Relaxed structures from a DFT study of a Si dangling bond (backed by two O and one Si) near the interface of SiO2 on Si(001) (model 2)

They can include metastable forms and reference structures, such as a clean host or a free molecule. Learned potentials proposed many of the starting structures, and made any amorphous part.

A reaction's end (ClH7O84Si167), relaxed in r2SCAN:
259
Lattice="12.1738 0 0 0 12.1738 0 0.0833 -0.0539 29.9199" pbc="T T T"
H 12.109 8.19 0.063
Si 9.058 6.952 0.211
Si 7.022 10.747 0.55
Si 4.094 5.242 0.66
O 7.839 7.934 0.662
Si 0.922 0.411 0.822
O 8.593 5.576 0.928
H 3.515 1.227 1.112
Si 10.053 3.009 1.096
O 3.841 6.791 1.052
Si 11.152 7.757 1.095
O 2.031 11.421 1.139
Si 4.9 1.756 1.217
Si 0.015 4.096 1.225
Si 10.899 11.644 1.263
Si 7.304 8.838 1.943
O 2.972 9.095 1.881
Si 6.135 0.052 2.215
Si 8.722 4.589 2.231
Si 1.122 2.333 2.304
Si 4.725 3.755 2.365
Si 3.525 7.644 2.409
Si 2.5 10.56 2.45
Si 9.908 1.149 2.486
Si 12.042 6.067 2.466
Si 10.979 9.654 2.469
Si 6.725 4.267 3.532
Si 5.573 7.993 3.502
Si 7.916 0.658 3.638
Si 9.018 9.182 3.622
Si 4.339 11.491 3.613
Si 2.947 3.001 3.681
Si 1.784 6.671 3.704
Si 10.26 5.454 3.821
Si 0.625 10.218 3.827
Si 11.635 1.808 3.879
Si 6.113 6.118 4.893
Si 3.664 1.157 4.975
Si 7.293 2.473 4.991
Si 9.623 7.343 5.045
Si 4.924 9.706 5.012
Si 8.477 10.987 5.017
Si 2.378 4.832 5.052
Si 0.037 12.1 5.13
Si 10.957 3.651 5.16
Si 1.208 8.424 5.167
Si 4.277 5.471 6.309
Si 1.883 0.555 6.419
Si 5.473 1.821 6.351
Si 9.096 3.027 6.426
Si 7.839 6.694 6.401
Si 11.487 7.877 6.43
Si 3.09 9.084 6.402
Si 6.689 10.35 6.402
Si 10.323 11.53 6.401
Si 0.603 4.262 6.487
Si 6.082 0.001 7.737
Si 4.866 3.65 7.717
Si 3.665 7.263 7.746
Si 9.725 1.183 7.758
Si 1.236 2.389 7.772
Si 8.482 4.865 7.764
Si 12.126 6.08 7.818
Si 7.262 8.519 7.764
Si 10.923 9.717 7.778
Si 2.471 10.909 7.773
Si 7.91 0.571 9.107
Si 11.568 1.765 9.117
Si 3.053 3.026 9.117
Si 6.671 4.24 9.127
Si 1.817 6.705 9.121
Si 5.45 7.907 9.133
Si 9.092 9.104 9.118
Si 0.607 10.318 9.109
Si 4.281 11.556 9.121
Si 10.3 5.45 9.153
Si 3.655 1.187 10.489
Si 7.28 2.377 10.46
Si 10.925 3.587 10.46
Si 2.426 4.864 10.456
Si 6.081 6.09 10.48
Si 9.709 7.306 10.489
Si 1.208 8.524 10.508
Si 4.856 9.742 10.498
Si 8.509 10.927 10.483
Si 12.178 12.116 10.504
Si 9.103 2.946 11.817
Si 0.582 4.24 11.78
Si 4.254 5.475 11.82
Si 6.686 10.352 11.847
Si 1.844 0.543 11.865
Si 5.478 1.774 11.856
Si 7.896 6.719 11.854
Si 11.525 7.926 11.855
Si 3.026 9.169 11.871
Si 10.345 11.475 11.861
Si 1.232 2.423 13.113
Si 8.491 4.817 13.095
Si 12.107 6.059 13.128
Si 9.693 1.102 13.196
Si 4.9 3.641 13.157
Si 3.661 7.322 13.157
Si 7.337 8.585 13.23
Si 10.953 9.702 13.331
Si 6.019 12.113 13.262
Si 2.404 10.924 13.352
Si 11.589 1.747 14.415
Si 1.77 6.721 14.399
Si 3.072 3.017 14.458
Si 6.726 4.263 14.521
Si 10.264 5.415 14.47
Si 5.498 7.952 14.518
Si 7.856 0.503 14.6
Si 9.115 9.143 14.729
Si 4.244 11.493 14.741
Si 0.571 10.315 14.775
Si 10.97 3.55 15.724
Si 2.55 4.944 15.663
Si 7.4 2.444 15.839
Si 6.331 6.193 15.819
Si 3.637 1.279 15.935
Si 9.388 7.088 15.904
Si 12.129 0.119 16.008
Si 1.104 8.319 16.009
Si 4.803 9.559 16.113
Si 8.439 10.964 16.176
O 7.845 6.638 16.453
Si 0.639 4.357 16.893
Si 4.195 6.029 17.017
Si 5.54 2.009 17.144
Si 10.072 0.288 17.231
Si 9.359 2.618 17.167
Si 11.476 7.17 17.181
Si 1.792 0.844 17.344
Si 3.165 8.211 17.288
O 12.143 5.723 17.506
Si 6.633 9.978 17.595
O 5.344 3.37 18.016
O 5.942 0.86 18.204
H 2.189 11.858 18.186
Si 1.486 2.923 18.51
O 9.223 3.438 18.613
Si 4.27 4.393 18.669
O 11.355 7.694 18.707
H 8.496 10.491 18.825
O 2.974 8.535 18.893
O 10.574 10.109 18.939
O 2.925 3.543 18.987
Si 5.932 11.676 19.055
Si 10.624 11.679 19.344
O 6.335 7.019 19.444
O 8.862 8.076 19.379
Si 7.253 8.369 19.352
Si 10.383 8.636 19.547
H 8.235 10.588 19.509
O 4.445 11.416 19.634
O 0.565 2.89 19.842
O 12.135 11.978 19.867
O 4.863 4.916 20.078
Si 8.998 3.252 20.213
O 6.901 11.91 20.334
O 8.026 1.994 20.426
Si 2.943 8.329 20.502
Si 5.404 6.336 20.625
O 9.6 12.038 20.567
O 2.366 0.101 20.93
O 10.39 2.901 20.947
O 4.109 7.274 20.938
Si 8.155 0.495 20.998
O 8.309 4.517 20.964
O 1.455 7.892 20.971
O 10.978 8.707 21.038
Si 3.647 11.279 21.027
Si 11.966 2.785 21.246
O 3.209 9.743 21.221
Si 0.782 0.032 21.25
Cl 6.887 9.157 21.251
O 11.691 6.411 21.842
Si 12.21 7.934 21.759
O 0.214 1.382 21.928
O 6.315 5.946 21.914
O 0.18 3.919 22.303
Si 7.379 4.772 22.285
O 0.599 10.982 22.259
O 4.589 11.661 22.273
H 8.061 0.422 22.457
O 6.654 3.377 22.715
Si 12.021 5.331 22.979
O 0.153 8.651 23.217
O 8.264 5.221 23.572
Si 12.219 10.233 23.564
O 4.99 1.577 23.727
O 1.156 5.851 23.748
Si 4.617 0.013 23.793
O 10.704 10.755 23.794
O 10.829 5.302 24.049
Si 6.145 2.636 24.068
O 3.154 11.949 24.444
Si 9.429 4.791 24.621
O 9.556 3.178 24.737
O 5.713 11.424 24.687
O 7.343 1.843 24.831
O 8.207 10.653 24.779
O 5.616 6.368 24.946
O 0.962 10.557 24.866
O 5.521 3.76 25.037
O 3.252 5.212 24.997
O 6.322 8.894 24.964
Si 9.729 11.101 25.035
Si 1.673 5.418 25.2
O 9.68 0.541 25.251
Si 8.843 1.916 25.45
Si 6.737 10.399 25.373
Si 4.762 5.1 25.476
Si 2.387 11.008 25.502
O 0.987 3.989 25.596
Si 6.04 7.611 25.886
O 3.292 9.721 25.886
O 9.189 5.466 26.075
O 1.32 6.619 26.232
O 10.308 10.175 26.227
O 2.913 2.473 26.576
O 7.363 7.25 26.742
O 0.449 1.567 26.815
Si 1.373 2.925 26.765
O 4.836 7.911 26.922
O 2.152 11.772 26.904
O 8.765 2.237 27.03
O 6.7 10.526 27.007
O 4.747 5.151 27.094
H 3.618 2.668 27.203
Si 8.271 6.029 27.282
Si 3.723 9.011 27.287
O 12.023 8.507 27.501
Si 1.101 7.441 27.611
Si 11.128 9.877 27.575
Si 0.894 0.245 27.677
O 7.311 4.81 27.774
O 12 11.219 27.852
O 2.425 8.319 27.956
O 5.432 2.915 28.078
O 1.11 3.715 28.135
Si 5.772 4.507 28.148
O 5.519 0.294 28.264
O 4.422 10.063 28.314
Si 5.841 10.866 28.367
O 9.271 0.151 28.498
Si 8.872 1.722 28.542
O 9.152 6.596 28.523
O 0.919 6.294 28.76
O 10.003 9.787 28.765
Si 5.864 1.675 29.044
O 1.254 0.759 29.175
O 7.456 1.829 29.309
Si 1.299 4.791 29.303
O 9.88 2.643 29.404
O 5.478 5.129 29.602
Si 9.385 11.093 29.586
O 2.874 4.705 29.742

A reaction's end (ClH5O84Si167), relaxed in r2SCAN:
257
Lattice="12.1738 0 0 0 12.1738 0 0.0833 -0.0539 29.9199" pbc="T T T"
H 12.12 8.181 0.057
Si 9.067 6.951 0.208
Si 7.026 10.748 0.537
Si 4.107 5.249 0.664
O 7.85 7.935 0.661
Si 0.933 0.408 0.816
O 8.603 5.577 0.928
H 3.527 1.233 1.114
Si 10.061 3.01 1.092
O 3.859 6.799 1.056
Si 11.162 7.756 1.092
O 2.043 11.422 1.143
Si 4.912 1.761 1.217
Si 0.024 4.099 1.22
Si 10.908 11.644 1.258
Si 7.313 8.843 1.938
O 2.983 9.1 1.885
Si 6.145 0.053 2.211
Si 8.733 4.591 2.231
Si 1.132 2.335 2.297
Si 4.735 3.759 2.368
Si 3.538 7.649 2.413
Si 9.92 1.15 2.482
Si 12.053 6.069 2.465
Si 10.991 9.656 2.466
Si 2.511 10.564 2.454
Si 6.737 4.273 3.534
Si 5.585 8 3.505
Si 7.927 0.661 3.635
Si 9.029 9.188 3.62
Si 4.351 11.497 3.614
Si 2.956 3.005 3.679
Si 1.794 6.676 3.705
Si 10.271 5.458 3.821
Si 0.634 10.223 3.829
Si 11.646 1.812 3.875
Si 6.126 6.126 4.896
Si 3.676 1.163 4.976
Si 7.306 2.477 4.99
Si 9.636 7.349 5.044
Si 4.936 9.713 5.015
Si 8.489 10.993 5.017
Si 2.389 4.837 5.052
Si 0.047 12.106 5.13
Si 10.97 3.654 5.158
Si 1.219 8.429 5.169
Si 4.288 5.479 6.309
Si 1.893 0.562 6.419
Si 5.485 1.829 6.351
Si 9.11 3.032 6.426
Si 7.853 6.702 6.404
Si 11.498 7.886 6.433
Si 3.1 9.093 6.404
Si 6.702 10.359 6.404
Si 10.333 11.538 6.403
Si 0.615 4.269 6.487
Si 6.093 0.01 7.74
Si 4.88 3.658 7.718
Si 3.677 7.271 7.747
Si 9.736 1.191 7.763
Si 1.248 2.397 7.774
Si 8.497 4.872 7.764
Si 12.139 6.087 7.819
Si 7.277 8.53 7.768
Si 10.935 9.727 7.782
Si 2.481 10.919 7.777
Si 7.918 0.582 9.114
Si 11.582 1.774 9.12
Si 3.066 3.037 9.118
Si 6.686 4.247 9.127
Si 1.83 6.713 9.123
Si 5.462 7.917 9.133
Si 9.106 9.119 9.126
Si 0.619 10.33 9.116
Si 4.291 11.57 9.123
Si 10.314 5.459 9.155
Si 3.667 1.202 10.496
Si 7.285 2.387 10.47
Si 10.937 3.595 10.463
Si 2.439 4.873 10.459
Si 6.098 6.099 10.476
Si 9.723 7.316 10.49
Si 1.222 8.534 10.509
Si 4.869 9.756 10.495
Si 8.524 10.944 10.494
Si 12.194 12.13 10.515
Si 9.113 2.954 11.819
Si 0.593 4.248 11.784
Si 4.274 5.483 11.816
Si 6.694 10.367 11.849
Si 1.86 0.561 11.878
Si 5.482 1.789 11.874
Si 7.909 6.731 11.853
Si 11.54 7.938 11.856
Si 3.042 9.184 11.869
Si 10.36 11.501 11.875
Si 1.238 2.439 13.132
Si 8.498 4.824 13.089
Si 12.118 6.067 13.128
Si 3.69 7.334 13.143
Si 9.706 1.128 13.221
Si 4.899 3.658 13.177
Si 7.35 8.599 13.226
Si 10.974 9.719 13.328
Si 6.034 12.124 13.273
Si 2.433 10.94 13.356
Si 1.801 6.731 14.372
Si 11.595 1.792 14.454
Si 3.065 3.043 14.488
Si 6.741 4.268 14.525
Si 10.266 5.425 14.465
Si 5.518 7.957 14.519
Si 7.866 0.509 14.617
Si 9.132 9.162 14.715
Si 0.596 10.345 14.766
Si 4.271 11.495 14.763
Si 2.53 4.978 15.695
Si 10.968 3.601 15.777
Si 6.35 6.197 15.819
Si 3.645 1.289 15.941
Si 7.4 2.45 15.852
Si 9.4 7.108 15.876
Si 12.14 0.139 16.022
Si 1.163 8.343 15.957
Si 4.869 9.557 16.141
Si 8.483 10.97 16.187
O 7.863 6.654 16.445
Si 0.597 4.49 16.962
Si 4.216 6.021 17.032
Si 11.493 7.297 17.117
Si 5.543 1.996 17.161
Si 9.352 2.615 17.193
Si 10.095 0.274 17.263
Si 1.786 0.907 17.339
Si 3.204 8.214 17.287
O 12.116 5.864 17.616
Si 6.746 9.941 17.612
O 5.306 3.317 18.081
O 5.982 0.808 18.163
H 2.161 11.955 18.231
Si 1.445 2.989 18.509
O 11.359 8.156 18.486
O 9.166 3.42 18.639
Si 4.256 4.384 18.698
O 2.984 8.533 18.888
O 2.878 3.589 19.029
Si 5.991 11.625 19.021
O 9.852 10.164 19.228
O 8.873 7.792 19.339
Si 7.311 8.291 19.357
Si 10.457 11.655 19.425
O 6.281 7.027 19.453
Si 10.251 8.642 19.535
O 4.498 11.392 19.615
O 0.474 2.894 19.804
O 12.03 11.659 19.875
O 4.854 4.906 20.106
Si 8.922 3.267 20.239
O 7.02 11.825 20.246
O 7.893 2.053 20.48
Si 2.941 8.326 20.496
Si 5.379 6.333 20.647
O 9.62 0.113 20.662
O 2.303 0.026 20.801
O 1.45 7.891 20.948
Si 8.097 0.547 21.023
O 10.318 2.924 20.973
O 8.264 4.554 20.978
O 4.085 7.264 20.959
O 10.975 8.621 20.966
Si 3.634 11.275 20.971
Si 11.897 2.738 21.216
O 3.235 9.735 21.212
Si 0.731 12.085 21.185
Cl 7.088 9.116 21.252
Si 12.2 7.879 21.721
O 0.134 1.285 21.789
O 11.727 6.338 21.796
O 6.284 5.967 21.945
O 4.535 11.735 22.222
O 0.159 3.825 22.312
Si 7.351 4.794 22.312
O 0.655 10.947 22.301
H 7.908 0.436 22.471
O 6.629 3.4 22.753
Si 12.026 5.265 22.953
O 0.107 8.6 23.181
O 8.252 5.241 23.589
Si 12.222 10.177 23.567
O 1.162 5.786 23.72
Si 4.591 0.016 23.765
O 4.969 1.58 23.75
O 10.714 10.73 23.792
O 10.826 5.282 24.017
Si 6.128 2.636 24.094
O 3.136 11.919 24.424
Si 9.43 4.787 24.613
O 5.704 11.396 24.61
O 9.538 3.171 24.718
O 7.33 1.834 24.844
O 8.204 10.649 24.761
O 0.969 10.465 24.875
O 3.249 5.213 25.013
O 5.618 6.356 24.956
O 6.326 8.882 24.951
Si 9.727 11.091 25.022
O 5.506 3.747 25.078
O 9.676 0.534 25.228
Si 1.665 5.401 25.191
Si 6.725 10.397 25.339
Si 8.839 1.908 25.441
Si 4.757 5.098 25.496
Si 2.388 10.969 25.489
O 0.988 3.974 25.608
Si 6.056 7.604 25.882
O 3.326 9.706 25.875
O 9.214 5.454 26.077
O 1.292 6.618 26.198
O 10.298 10.172 26.224
O 2.92 2.443 26.574
O 7.39 7.249 26.723
O 0.457 1.553 26.813
Si 1.385 2.907 26.77
O 4.865 7.908 26.934
O 2.146 11.741 26.886
O 8.784 2.231 27.021
O 6.671 10.548 26.971
O 4.739 5.16 27.114
H 3.634 2.668 27.181
Si 8.287 6.025 27.274
Si 3.737 8.998 27.282
O 12.021 8.502 27.492
Si 1.097 7.433 27.587
Si 11.125 9.871 27.568
Si 0.901 0.227 27.669
O 7.313 4.815 27.763
O 11.997 11.211 27.848
O 2.43 8.301 27.927
O 5.437 2.921 28.079
O 1.139 3.693 28.145
Si 5.778 4.513 28.153
O 5.505 0.298 28.264
O 4.42 10.058 28.315
Si 5.835 10.871 28.351
O 9.282 0.149 28.494
Si 8.881 1.719 28.534
O 9.16 6.592 28.521
O 0.924 6.282 28.733
O 10.004 9.781 28.762
Si 5.867 1.677 29.04
O 1.271 0.74 29.165
O 7.461 1.822 29.295
Si 1.312 4.789 29.297
O 9.883 2.644 29.401
O 5.494 5.13 29.611
Si 9.392 11.09 29.582
O 2.884 4.719 29.747

A reaction's end (ClH7O84Si167), relaxed in HSE06:
259
Lattice="12.1738 0 0 0 12.1738 0 0.0833 -0.0539 29.9199" pbc="T T T"
H 12.1 8.159 0.073
Si 9.049 6.941 0.234
Si 7.025 10.744 0.567
Si 4.105 5.252 0.683
O 7.838 7.927 0.688
Si 0.93 0.402 0.839
O 8.592 5.572 0.961
Si 10.05 3.006 1.114
O 3.889 6.8 1.084
Si 11.146 7.745 1.114
H 3.521 1.225 1.181
Si 0.01 4.093 1.24
O 2.043 11.426 1.17
Si 4.908 1.755 1.254
Si 10.909 11.636 1.286
O 2.987 9.098 1.905
Si 7.311 8.839 1.963
Si 6.151 0.05 2.236
Si 1.128 2.334 2.308
Si 8.733 4.587 2.259
Si 4.74 3.761 2.384
Si 3.543 7.651 2.432
Si 9.921 1.146 2.501
Si 12.046 6.064 2.483
Si 10.992 9.646 2.486
Si 2.514 10.56 2.472
Si 5.588 8.002 3.525
Si 6.737 4.268 3.553
Si 9.029 9.185 3.636
Si 4.355 11.492 3.628
Si 7.931 0.659 3.653
Si 2.955 3.003 3.685
Si 1.793 6.674 3.712
Si 10.271 5.455 3.841
Si 0.636 10.216 3.841
Si 11.648 1.811 3.886
Si 6.131 6.125 4.906
Si 3.679 1.163 4.979
Si 7.308 2.475 5.002
Si 4.94 9.714 5.03
Si 8.493 10.991 5.029
Si 2.391 4.835 5.055
Si 9.637 7.349 5.056
Si 0.049 12.103 5.134
Si 10.974 3.652 5.169
Si 1.223 8.424 5.177
Si 4.291 5.476 6.309
Si 1.896 0.56 6.417
Si 5.487 1.826 6.354
Si 9.114 3.03 6.431
Si 7.856 6.7 6.411
Si 11.501 7.884 6.437
Si 3.104 9.09 6.408
Si 6.706 10.358 6.412
Si 10.338 11.535 6.407
Si 0.62 4.268 6.49
Si 6.097 0.01 7.739
Si 4.884 3.657 7.715
Si 3.682 7.267 7.744
Si 9.742 1.189 7.761
Si 1.254 2.395 7.768
Si 8.503 4.87 7.765
Si 12.144 6.087 7.817
Si 7.281 8.528 7.77
Si 10.94 9.725 7.781
Si 2.485 10.918 7.772
Si 7.924 0.58 9.105
Si 11.589 1.774 9.111
Si 3.071 3.034 9.11
Si 6.691 4.245 9.12
Si 1.836 6.712 9.116
Si 5.466 7.913 9.128
Si 9.111 9.116 9.121
Si 0.624 10.33 9.108
Si 4.294 11.569 9.115
Si 10.322 5.458 9.15
Si 2.446 4.871 10.446
Si 3.672 1.201 10.483
Si 7.292 2.385 10.455
Si 10.949 3.594 10.452
Si 6.105 6.096 10.466
Si 9.73 7.314 10.482
Si 1.23 8.533 10.496
Si 4.873 9.755 10.48
Si 8.531 10.943 10.481
Si 12.199 12.131 10.5
Si 9.123 2.953 11.796
Si 0.606 4.246 11.771
Si 4.279 5.478 11.8
Si 7.915 6.727 11.839
Si 11.549 7.937 11.84
Si 6.699 10.367 11.826
Si 1.863 0.563 11.86
Si 5.49 1.786 11.854
Si 3.048 9.185 11.851
Si 10.369 11.499 11.856
Si 1.252 2.438 13.119
Si 8.505 4.816 13.067
Si 12.128 6.066 13.108
Si 3.697 7.333 13.117
Si 9.716 1.13 13.191
Si 4.91 3.654 13.155
Si 7.357 8.601 13.198
Si 6.038 12.123 13.249
Si 10.987 9.72 13.306
Si 2.434 10.943 13.33
Si 1.81 6.736 14.346
Si 11.603 1.79 14.426
Si 10.276 5.416 14.434
Si 3.087 3.034 14.472
Si 6.749 4.258 14.503
Si 5.524 7.958 14.484
Si 7.879 0.51 14.576
Si 9.139 9.167 14.679
Si 0.607 10.345 14.746
Si 4.269 11.497 14.729
Si 2.55 4.981 15.654
Si 7.406 2.434 15.826
Si 10.974 3.593 15.751
Si 6.365 6.2 15.777
Si 9.407 7.107 15.826
Si 3.667 1.282 15.934
Si 1.17 8.341 15.939
Si 12.157 0.145 15.992
Si 4.864 9.565 16.087
Si 8.493 10.982 16.136
O 7.878 6.649 16.393
Si 0.616 4.484 16.909
Si 4.235 6.031 16.981
Si 11.492 7.282 17.074
Si 10.11 0.276 17.22
Si 5.568 1.981 17.166
Si 9.354 2.598 17.158
Si 1.795 0.923 17.319
Si 3.219 8.213 17.258
O 12.12 5.849 17.548
Si 6.748 9.957 17.513
O 5.324 3.335 18.03
O 6.014 0.842 18.224
H 2.166 11.976 18.218
Si 1.467 3.016 18.478
O 11.343 8.087 18.464
O 9.13 3.36 18.619
Si 4.281 4.404 18.65
O 3.013 8.499 18.867
O 2.905 3.612 18.98
Si 6.029 11.607 18.998
O 9.952 10.175 19.133
Si 7.296 8.394 19.317
O 8.855 7.874 19.377
Si 10.515 11.667 19.381
O 6.296 7.107 19.487
Si 10.271 8.651 19.503
O 4.55 11.381 19.628
O 0.503 2.968 19.777
O 12.081 11.711 19.844
O 4.883 4.937 20.049
Si 8.918 3.2 20.22
O 7.086 11.696 20.225
O 7.915 1.97 20.49
Si 2.966 8.314 20.476
H 7.047 9.236 20.502
O 9.665 0.062 20.636
Si 5.404 6.348 20.625
O 2.344 0.02 20.802
O 10.337 2.885 20.914
O 1.479 7.886 20.937
O 11.032 8.659 20.916
Si 8.137 0.456 21.005
O 8.259 4.48 20.97
O 4.108 7.266 20.97
Si 3.669 11.265 20.97
Si 11.917 2.775 21.177
O 3.259 9.727 21.183
Si 0.766 12.121 21.167
O 0.203 1.339 21.749
Si 12.227 7.911 21.701
O 11.73 6.384 21.808
O 6.304 5.95 21.92
O 4.551 11.698 22.244
O 0.118 3.867 22.287
Si 7.337 4.747 22.289
O 0.637 11.01 22.302
H 7.947 0.325 22.45
O 6.568 3.374 22.706
Cl 8.661 8.241 22.779
Si 11.997 5.295 22.954
O 0.128 8.65 23.149
H 7.597 8.33 23.499
O 8.211 5.134 23.601
Si 12.22 10.217 23.558
O 1.13 5.782 23.745
Si 4.596 -0.006 23.781
O 4.979 1.552 23.769
O 10.716 10.758 23.818
O 10.784 5.303 24.001
Si 6.117 2.638 24.076
O 3.144 11.912 24.44
Si 9.415 4.779 24.625
O 5.696 11.369 24.641
O 7.347 1.88 24.824
O 9.584 3.175 24.786
O 8.195 10.677 24.839
O 0.971 10.483 24.865
O 5.482 3.759 25.038
O 3.222 5.223 25.034
O 5.585 6.376 24.97
O 6.359 8.868 24.99
Si 9.731 11.104 25.05
O 9.673 0.545 25.247
Si 1.638 5.403 25.212
Si 6.72 10.402 25.396
Si 8.84 1.918 25.462
Si 4.737 5.098 25.491
Si 2.376 10.979 25.503
O 0.964 3.982 25.641
Si 6.03 7.595 25.927
O 3.3 9.718 25.916
O 9.18 5.47 26.076
O 1.268 6.62 26.217
O 10.307 10.184 26.245
O 2.898 2.452 26.564
Si 1.369 2.911 26.793
O 7.35 7.224 26.772
O 0.436 1.564 26.856
O 2.124 11.761 26.889
O 8.745 2.207 27.046
O 4.838 7.923 26.955
O 6.632 10.53 27.019
O 4.749 5.144 27.106
H 3.609 2.622 27.187
Si 8.268 6.007 27.299
Si 3.708 9.005 27.317
O 12.008 8.504 27.519
Si 1.076 7.429 27.606
Si 11.12 9.875 27.593
Si 0.888 0.232 27.694
O 7.305 4.788 27.781
O 2.408 8.293 27.95
O 11.996 11.208 27.876
O 5.415 2.904 28.102
O 1.157 3.693 28.173
Si 5.767 4.492 28.159
O 5.474 0.283 28.306
O 4.394 10.046 28.363
Si 5.806 10.861 28.403
O 9.278 0.153 28.537
O 9.137 6.572 28.548
Si 8.857 1.714 28.562
O 0.902 6.277 28.748
O 9.997 9.789 28.781
Si 5.843 1.665 29.069
O 1.266 0.729 29.19
O 7.435 1.802 29.316
Si 1.298 4.792 29.323
O 9.847 2.65 29.427
O 5.471 5.118 29.608
Si 9.389 11.09 29.612
O 2.86 4.742 29.797
